Relaxed structures from a DFT study of PFO adsorbed on Rh(111)

They can include metastable forms and reference structures, such as a clean host or a free molecule. Learned potentials proposed many of the starting structures, and made any amorphous part.

A slab (FOPRh64), relaxed in rev-vdW-DF2 with the first 32 atoms held:
67
Lattice="10.7803 0 0 -5.3901 9.336 0 0 0 22.5" pbc="T T F"
Rh 0 1.556 6
Rh 2.695 1.556 6
Rh 5.39 1.556 6
Rh 8.085 1.556 6
Rh -1.347 3.89 6
Rh 1.347 3.89 6
Rh 4.043 3.89 6
Rh 6.738 3.89 6
Rh -2.695 6.224 6
Rh 0 6.224 6
Rh 2.695 6.224 6
Rh 5.39 6.224 6
Rh -4.043 8.558 6
Rh -1.348 8.558 6
Rh 1.348 8.558 6
Rh 4.043 8.558 6
Rh 1.347 0.778 8.2
Rh 4.043 0.778 8.2
Rh 6.738 0.778 8.2
Rh 9.433 0.778 8.2
Rh 0 3.112 8.2
Rh 2.695 3.112 8.2
Rh 5.39 3.112 8.2
Rh 8.085 3.112 8.2
Rh -1.347 5.446 8.2
Rh 1.347 5.446 8.2
Rh 4.043 5.446 8.2
Rh 6.738 5.446 8.2
Rh -2.695 7.78 8.2
Rh 0 7.78 8.2
Rh 2.695 7.78 8.2
Rh 5.39 7.78 8.2
Rh 1.342 2.347 10.365
Rh 4.038 2.338 10.367
Rh 6.732 2.337 10.362
Rh 9.426 2.34 10.364
Rh -2.698 4.673 10.364
Rh 0.001 4.673 10.364
Rh 2.686 4.673 10.362
Rh 5.382 4.673 10.363
Rh -1.343 7.005 10.367
Rh 1.341 6.997 10.373
Rh 4.028 7.003 10.368
Rh 6.732 7.005 10.372
Rh -2.693 9.334 10.363
Rh 0.007 9.328 10.385
Rh 2.678 9.327 10.388
Rh 5.378 9.335 10.364
Rh -0.004 1.56 12.527
Rh 2.681 1.564 12.527
Rh 5.371 1.583 12.528
Rh 8.089 1.579 12.527
Rh -1.361 3.893 12.535
Rh 1.34 3.87 12.53
Rh 4.037 3.89 12.535
Rh 6.731 3.896 12.525
Rh -2.71 6.226 12.534
Rh 5.39 6.229 12.535
Rh -4.053 8.565 12.529
Rh -1.384 8.577 12.528
Rh 4.058 8.573 12.526
Rh -0.06 6.21 12.62
Rh 2.74 6.206 12.623
Rh 1.337 8.631 12.591
P 1.339 6.677 14.302
O 1.328 8.165 14.722
F 1.334 5.847 15.655

A slab (FOPRh64), relaxed in rev-vdW-DF2 with the first 32 atoms held:
67
Lattice="10.7803 0 0 -5.3901 9.336 0 0 0 22.5" pbc="T T F"
Rh 0 1.556 6
Rh 2.695 1.556 6
Rh 5.39 1.556 6
Rh 8.085 1.556 6
Rh -1.347 3.89 6
Rh 1.347 3.89 6
Rh 4.043 3.89 6
Rh 6.738 3.89 6
Rh -2.695 6.224 6
Rh 0 6.224 6
Rh 2.695 6.224 6
Rh 5.39 6.224 6
Rh -4.043 8.558 6
Rh -1.348 8.558 6
Rh 1.348 8.558 6
Rh 4.043 8.558 6
Rh 1.347 0.778 8.2
Rh 4.043 0.778 8.2
Rh 6.738 0.778 8.2
Rh 9.433 0.778 8.2
Rh 0 3.112 8.2
Rh 2.695 3.112 8.2
Rh 5.39 3.112 8.2
Rh 8.085 3.112 8.2
Rh -1.347 5.446 8.2
Rh 1.347 5.446 8.2
Rh 4.043 5.446 8.2
Rh 6.738 5.446 8.2
Rh -2.695 7.78 8.2
Rh 0 7.78 8.2
Rh 2.695 7.78 8.2
Rh 5.39 7.78 8.2
Rh 2.691 0.001 10.362
Rh 5.386 0.001 10.362
Rh 8.079 0.001 10.363
Rh 10.775 0.003 10.363
Rh -1.351 2.34 10.362
Rh 1.34 2.341 10.364
Rh 4.037 2.338 10.365
Rh 6.731 2.338 10.365
Rh -2.698 4.672 10.363
Rh -0.005 4.682 10.385
Rh 2.687 4.673 10.364
Rh 5.384 4.672 10.365
Rh -4.044 7.005 10.363
Rh -1.344 7 10.387
Rh 1.331 6.999 10.388
Rh 4.034 7.006 10.363
Rh -0.008 1.559 12.531
Rh 2.686 1.561 12.529
Rh 5.382 1.564 12.532
Rh 8.078 1.562 12.531
Rh -1.365 3.881 12.521
Rh 1.351 3.878 12.525
Rh 4.037 3.894 12.532
Rh 6.728 3.893 12.531
Rh -2.726 6.227 12.526
Rh 2.71 6.228 12.525
Rh 5.382 6.23 12.529
Rh -4.053 8.566 12.53
Rh -1.365 8.584 12.524
Rh 1.348 8.58 12.523
Rh 4.037 8.565 12.53
Rh -0.006 6.229 12.64
O 0.056 6.251 14.729
F -2.24 6.106 15.762
P -0.668 6.245 16.041
